Relaxed surfaces of NiRe2O6 (P42/mnm)

Miller indices refer to the conventional cell with roughly a = 4.7 Å, c = 8.6 Å. A slab's termination, or an adsorbate's site, needn't be the most stable one. Unless it was free, the lattice is the bulk crystal's, which may come from another functional.

A (100) slab with H added as an adsorbate (1 H, 8 Ni, 48 O and 16 Re atoms, net moment 0.5 μB), relaxed in r2SCAN with the first 36 atoms held:
73
Lattice="9.3834 0 0 -4.6917 8.4132 0 0 0 23.6088" pbc="T T F"
O 1.624 0.02 5.931
O 6.318 0.02 5.93
O 1.783 2.58 5.94
O 6.471 2.581 5.941
O -2.91 5.835 5.935
O 1.782 5.835 5.936
Ni -2.315 4.197 6.915
Ni 2.378 4.196 6.915
Re 2.182 1.349 7.182
Re 6.873 1.349 7.182
Re -2.5 7.056 7.173
Re 2.192 7.056 7.173
O 3.551 0 7.542
O 8.242 0.001 7.543
O -1.329 2.762 7.904
O 3.363 2.763 7.905
O -1.349 5.638 7.93
O 3.343 5.638 7.931
O 1.021 4.195 8.366
O 5.712 4.195 8.367
O 0.946 1.46 8.481
O 5.637 1.46 8.481
O -3.753 6.945 8.484
O 0.939 6.945 8.484
Ni -0.179 8.4 9.296
Ni 4.512 8.401 9.296
Re -0.1 2.978 9.419
Re 4.591 2.978 9.419
Re -0.099 5.428 9.411
Re 4.592 5.428 9.411
O 3.54 1.46 10.231
O 8.231 1.46 10.23
O -1.152 6.949 10.246
O 3.54 6.95 10.247
O -1.23 4.196 10.399
O 3.462 4.196 10.399
O 5.82 0.003 10.688
O -3.562 8.403 10.691
O 5.901 2.753 10.834
O 5.903 5.658 10.84
O 1.183 2.739 10.876
O 1.19 5.661 10.864
Re 2.238 1.213 11.702
Re 6.938 1.227 11.675
Re -2.443 7.18 11.686
Re 2.228 7.175 11.698
Ni 2.111 4.193 11.841
Ni 6.891 4.204 11.79
O -1.404 2.686 12.597
O -1.382 5.737 12.628
O 3.217 2.745 12.663
O 3.208 5.662 12.674
O 3.341 0.015 12.786
O 3.338 8.394 12.763
O 5.687 1.496 13.137
O -3.699 6.901 13.138
O 0.966 7.025 13.141
O 0.989 1.365 13.163
O 5.891 4.202 13.429
O 0.985 4.229 13.658
Re 4.526 2.934 13.945
Re 4.532 5.477 13.944
Re -0.244 2.699 14
Re -0.236 5.737 14.056
Ni 4.761 0.137 14.166
Ni 4.758 8.279 14.172
H 2.37 4.212 14.564
O -1.058 4.224 14.837
O 3.252 4.205 14.988
O -0.52 1.448 15.209
O 4.32 1.764 15.276
O 4.336 6.636 15.284
O -0.406 6.929 15.312

A (100) slab (8 Ni, 48 O and 16 Re atoms, net moment 0.4 μB), relaxed in r2SCAN with the first 36 atoms held:
72
Lattice="9.3834 0 0 -4.6917 8.4132 0 0 0 23.6088" pbc="T T F"
O 1.624 0.02 5.931
O 6.318 0.02 5.93
O 1.783 2.58 5.94
O 6.471 2.581 5.941
O -2.91 5.835 5.935
O 1.782 5.835 5.936
Ni -2.315 4.197 6.915
Ni 2.378 4.196 6.915
Re 2.182 1.349 7.182
Re 6.873 1.349 7.182
Re -2.5 7.056 7.173
Re 2.192 7.056 7.173
O 3.551 0 7.542
O 8.242 0.001 7.543
O -1.329 2.762 7.904
O 3.363 2.763 7.905
O -1.349 5.638 7.93
O 3.343 5.638 7.931
O 1.021 4.195 8.366
O 5.712 4.195 8.367
O 0.946 1.46 8.481
O 5.637 1.46 8.481
O -3.753 6.945 8.484
O 0.939 6.945 8.484
Ni -0.179 8.4 9.296
Ni 4.512 8.401 9.296
Re -0.1 2.978 9.419
Re 4.591 2.978 9.419
Re -0.099 5.428 9.411
Re 4.592 5.428 9.411
O 3.54 1.46 10.231
O 8.231 1.46 10.23
O -1.152 6.949 10.246
O 3.54 6.95 10.247
O -1.23 4.196 10.399
O 3.462 4.196 10.399
O 5.83 0.009 10.674
O -3.555 8.397 10.684
O 1.186 2.738 10.87
O 5.896 2.757 10.855
O 1.192 5.663 10.859
O 5.9 5.654 10.86
Re 2.234 1.212 11.686
Re 6.945 1.234 11.677
Re -2.432 7.168 11.689
Re 2.225 7.182 11.681
Ni 2.116 4.198 11.84
Ni 6.886 4.204 11.833
O -1.406 2.687 12.626
O 3.237 2.748 12.635
O 3.24 5.66 12.639
O -1.381 5.732 12.659
O -1.353 8.411 12.769
O 3.336 8.407 12.753
O 1.004 1.392 13.14
O 5.662 1.446 13.138
O -3.712 6.95 13.146
O 0.985 7.001 13.123
O 5.871 4.206 13.537
O 1.033 4.226 13.655
Re 4.509 2.868 13.919
Re 4.511 5.543 13.918
Re -0.199 2.715 13.998
Re -0.183 5.716 14.056
Ni 4.736 0.071 14.167
Ni 4.726 8.333 14.169
O -1.012 4.22 14.85
O -0.475 1.501 15.24
O 4.157 1.646 15.185
O 3.921 4.208 15.174
O 4.184 6.752 15.204
O -0.348 6.88 15.34

A (100) slab with S added as an adsorbate (8 Ni, 48 O, 16 Re and 1 S atoms, net moment 0.4 μB), relaxed in r2SCAN with the first 36 atoms held:
73
Lattice="9.3834 0 0 -4.6917 8.4132 0 0 0 23.6088" pbc="T T F"
O 1.624 0.02 5.931
O 6.318 0.02 5.93
O 1.783 2.58 5.94
O 6.471 2.581 5.941
O -2.91 5.835 5.935
O 1.782 5.835 5.936
Ni -2.315 4.197 6.915
Ni 2.378 4.196 6.915
Re 2.182 1.349 7.182
Re 6.873 1.349 7.182
Re -2.5 7.056 7.173
Re 2.192 7.056 7.173
O 3.551 0 7.542
O 8.242 0.001 7.543
O -1.329 2.762 7.904
O 3.363 2.763 7.905
O -1.349 5.638 7.93
O 3.343 5.638 7.931
O 1.021 4.195 8.366
O 5.712 4.195 8.367
O 0.946 1.46 8.481
O 5.637 1.46 8.481
O -3.753 6.945 8.484
O 0.939 6.945 8.484
Ni -0.179 8.4 9.296
Ni 4.512 8.401 9.296
Re -0.1 2.978 9.419
Re 4.591 2.978 9.419
Re -0.099 5.428 9.411
Re 4.592 5.428 9.411
O 3.54 1.46 10.231
O 8.231 1.46 10.23
O -1.152 6.949 10.246
O 3.54 6.95 10.247
O -1.23 4.196 10.399
O 3.462 4.196 10.399
O 1.183 8.39 10.605
O 1.16 0.005 10.655
O 1.209 2.76 10.83
O 5.919 2.788 10.775
O 1.194 5.636 10.834
O 5.903 5.632 10.813
Re 2.247 1.245 11.698
Re 6.93 1.222 11.676
Re -2.473 7.171 11.68
Re 2.198 7.172 11.681
Ni 2.168 4.184 11.87
Ni 6.849 4.181 11.866
O 3.291 2.729 12.616
O -1.437 5.711 12.647
O -1.417 2.639 12.652
O 3.231 5.704 12.654
O 7.948 0.016 12.815
O -1.384 8.384 12.761
O 5.557 1.45 12.888
O -3.762 6.888 13.043
O 0.981 1.474 13.074
O 0.947 6.955 13.081
O 0.994 4.185 13.54
O 5.664 4.215 13.468
Re -0.189 5.662 13.991
Re 4.507 5.713 13.972
Re -0.147 2.571 14.078
Re 4.499 2.573 14.087
Ni 4.597 0.099 14.389
Ni 7.993 0.447 14.771
O -0.977 4.135 14.797
O 3.793 4.186 14.866
O 3.44 1.574 15.076
O 4.041 6.884 15.168
O -0.382 6.744 15.333
S 6.162 1.344 15.546
O -0.009 1.658 15.539

A (100) slab (8 Ni, 48 O and 16 Re atoms, net moment 1.4 μB), relaxed in r2SCAN with the first 36 atoms held:
72
Lattice="9.3834 0 0 -4.6917 8.4132 0 0 0 23.6088" pbc="T T F"
O 1.624 0.02 5.931
O 6.318 0.02 5.93
O 1.783 2.58 5.94
O 6.471 2.581 5.941
O -2.91 5.835 5.935
O 1.782 5.835 5.936
Ni -2.315 4.197 6.915
Ni 2.378 4.196 6.915
Re 2.182 1.349 7.182
Re 6.873 1.349 7.182
Re -2.5 7.056 7.173
Re 2.192 7.056 7.173
O 3.551 0 7.542
O 8.242 0.001 7.543
O -1.329 2.762 7.904
O 3.363 2.763 7.905
O -1.349 5.638 7.93
O 3.343 5.638 7.931
O 1.021 4.195 8.366
O 5.712 4.195 8.367
O 0.946 1.46 8.481
O 5.637 1.46 8.481
O -3.753 6.945 8.484
O 0.939 6.945 8.484
Ni -0.179 8.4 9.296
Ni 4.512 8.401 9.296
Re -0.1 2.978 9.419
Re 4.591 2.978 9.419
Re -0.099 5.428 9.411
Re 4.592 5.428 9.411
O 3.54 1.46 10.231
O 8.231 1.46 10.23
O -1.152 6.949 10.246
O 3.54 6.95 10.247
O -1.23 4.196 10.399
O 3.462 4.196 10.399
O 5.845 0.007 10.634
O -3.541 8.41 10.676
O 1.204 2.744 10.843
O 5.902 2.776 10.833
O 1.21 5.64 10.823
O 5.894 5.646 10.85
Re 2.209 7.155 11.641
Re 2.234 1.233 11.698
Re 6.928 1.261 11.655
Re -2.452 7.17 11.698
Ni 2.15 4.194 11.853
Ni 6.859 4.186 11.877
O -1.4 2.645 12.649
O 3.284 2.713 12.646
O 3.232 5.719 12.633
O -1.448 5.692 12.659
O -1.391 8.409 12.819
O 3.204 8.393 12.795
O 5.637 1.421 13.044
O 0.925 6.97 13.042
O 1.001 1.474 13.12
O -3.747 6.921 13.118
O 0.985 4.217 13.486
O 5.696 4.23 13.575
Re 4.525 2.789 13.997
Re -0.184 5.613 13.992
Re 4.445 5.839 14.006
Re -0.173 2.533 14.114
Ni 0.112 8.411 14.107
Ni 8.381 0.317 14.54
O 3.706 4.27 14.832
O -0.962 4.106 14.851
O 3.866 6.943 15.219
O 4.554 1.65 15.317
O -0.229 6.765 15.299
O -0.192 1.575 15.593

A (100) slab with S added as an adsorbate (8 Ni, 48 O, 16 Re and 1 S atoms, net moment 1.1 μB), relaxed in r2SCAN with the first 36 atoms held:
73
Lattice="9.3834 0 0 -4.6917 8.4132 0 0 0 23.6088" pbc="T T F"
O 1.624 0.02 5.931
O 6.318 0.02 5.93
O 1.783 2.58 5.94
O 6.471 2.581 5.941
O -2.91 5.835 5.935
O 1.782 5.835 5.936
Ni -2.315 4.197 6.915
Ni 2.378 4.196 6.915
Re 2.182 1.349 7.182
Re 6.873 1.349 7.182
Re -2.5 7.056 7.173
Re 2.192 7.056 7.173
O 3.551 0 7.542
O 8.242 0.001 7.543
O -1.329 2.762 7.904
O 3.363 2.763 7.905
O -1.349 5.638 7.93
O 3.343 5.638 7.931
O 1.021 4.195 8.366
O 5.712 4.195 8.367
O 0.946 1.46 8.481
O 5.637 1.46 8.481
O -3.753 6.945 8.484
O 0.939 6.945 8.484
Ni -0.179 8.4 9.296
Ni 4.512 8.401 9.296
Re -0.1 2.978 9.419
Re 4.591 2.978 9.419
Re -0.099 5.428 9.411
Re 4.592 5.428 9.411
O 3.54 1.46 10.231
O 8.231 1.46 10.23
O -1.152 6.949 10.246
O 3.54 6.95 10.247
O -1.23 4.196 10.399
O 3.462 4.196 10.399
O 5.814 0.016 10.7
O -3.569 8.387 10.707
O 1.196 2.722 10.817
O 1.197 5.687 10.821
O 5.89 2.757 10.862
O 5.889 5.652 10.872
Re 2.212 1.215 11.7
Re 6.948 1.238 11.708
Ni 2.15 4.196 11.746
Re -2.431 7.163 11.714
Re 2.21 7.191 11.696
Ni 6.892 4.199 11.84
O -1.412 2.704 12.63
O 3.26 2.738 12.607
O -1.413 5.692 12.644
O 3.26 5.668 12.61
O 3.353 8.402 12.746
O -1.34 8.407 12.752
O 5.679 1.44 13.162
O 0.993 1.464 13.192
O 0.957 4.198 13.181
O -3.701 6.962 13.179
O 0.994 6.951 13.185
O 5.863 4.204 13.568
Re 4.498 2.858 13.918
Re 4.493 5.545 13.91
Re -0.181 2.861 14.053
Re -0.171 5.542 14.058
Ni 4.737 0.021 14.16
Ni -4.653 8.375 14.159
O -0.629 1.506 15.137
O 3.828 4.214 15.126
O -0.602 6.9 15.147
O 4.146 1.651 15.182
O 4.155 6.754 15.182
O -1.299 4.203 15.283
S 0.243 4.198 16.018

A (100) slab (8 Ni, 48 O and 16 Re atoms), relaxed in r2SCAN with the first 36 atoms held:
72
Lattice="9.3834 0 0 -4.6917 8.4132 0 0 0 23.6088" pbc="T T F"
O 1.624 0.02 5.931
O 6.318 0.02 5.93
O 1.783 2.58 5.94
O 6.471 2.581 5.941
O -2.91 5.835 5.935
O 1.782 5.835 5.936
Ni -2.315 4.197 6.915
Ni 2.378 4.196 6.915
Re 2.182 1.349 7.182
Re 6.873 1.349 7.182
Re -2.5 7.056 7.173
Re 2.192 7.056 7.173
O 3.551 0 7.542
O 8.242 0.001 7.543
O -1.329 2.762 7.904
O 3.363 2.763 7.905
O -1.349 5.638 7.93
O 3.343 5.638 7.931
O 1.021 4.195 8.366
O 5.712 4.195 8.367
O 0.946 1.46 8.481
O 5.637 1.46 8.481
O -3.753 6.945 8.484
O 0.939 6.945 8.484
Ni -0.179 8.4 9.296
Ni 4.512 8.401 9.296
Re -0.1 2.978 9.419
Re 4.591 2.978 9.419
Re -0.099 5.428 9.411
Re 4.592 5.428 9.411
O 3.54 1.46 10.231
O 8.231 1.46 10.23
O -1.152 6.949 10.246
O 3.54 6.95 10.247
O -1.23 4.196 10.399
O 3.462 4.196 10.399
O -3.578 8.401 10.715
O 1.117 8.402 10.707
O 1.194 2.742 10.864
O 5.887 2.743 10.86
O 1.195 5.666 10.879
O 5.885 5.669 10.879
Re 2.249 1.219 11.699
Re 6.936 1.224 11.694
Re -2.443 7.185 11.691
Re 2.244 7.186 11.688
Ni 2.167 4.19 11.814
Ni 6.859 4.197 11.811
O -1.406 2.74 12.622
O 3.287 2.736 12.627
O -1.395 5.667 12.622
O 3.29 5.664 12.63
O -1.323 8.401 12.746
O 3.366 8.404 12.737
O 0.999 1.434 13.183
O 5.688 1.43 13.173
O -3.669 6.965 13.216
O 1.018 6.973 13.197
O 1.21 4.204 13.574
O 5.896 4.21 13.559
Re -0.158 2.85 13.932
Re 4.543 2.851 13.937
Re -0.158 5.554 13.924
Re 4.526 5.559 13.927
Ni -4.663 8.407 14.191
Ni 0.038 8.403 14.193
O -0.566 1.63 15.17
O 4.139 1.631 15.177
O -0.739 4.218 15.168
O 3.997 4.238 15.189
O -0.541 6.779 15.175
O 4.099 6.798 15.154
